Relaxed structures: Fm-3m Ag(100) on Fm-3m Pt(100)

1 cell of Ag(100) on 1 of Pt(100), with [01-1] along [011]; the film is strained by −3.6% and −3.6% in the plane and +4.7% along its normal. The learned potential PET-MAD placed the film on the substrate, for up to three pairs of terminations. DFT then relaxed up to 6 Å on each side of the interface, with the rest of the substrate held and the rest of the film rigid, and the same atoms of each slab alone.

The interface (Ag6Pt6), relaxed in r2SCAN+rVV10:
12
Lattice="2.7828 0 0 0 2.7828 0 0 0 35.84" pbc="T T F"
Pt 1.392 1.393 6.688
Pt 0 0 8.6
Pt 1.39 1.391 10.561
Pt 2.781 0 12.5
Pt 1.389 1.392 14.467
Pt 2.78 0 16.441
Ag 1.387 1.392 18.523
Ag 2.778 0 20.644
Ag 1.386 1.392 22.784
Ag 2.778 2.781 24.913
Ag 1.38 1.383 27.053
Ag 2.771 2.775 29.168

The strained slab of Fm-3m Ag(100) alone (Ag6), relaxed in r2SCAN+rVV10:
6
Lattice="2.7828 0 0 0 2.7828 0 0 0 24" pbc="T T F"
Ag 1.385 1.387 6.739
Ag 2.777 2.778 8.815
Ag 1.386 1.387 10.929
Ag 2.779 2.779 13.069
Ag 1.381 1.381 15.21
Ag 2.771 2.774 17.324
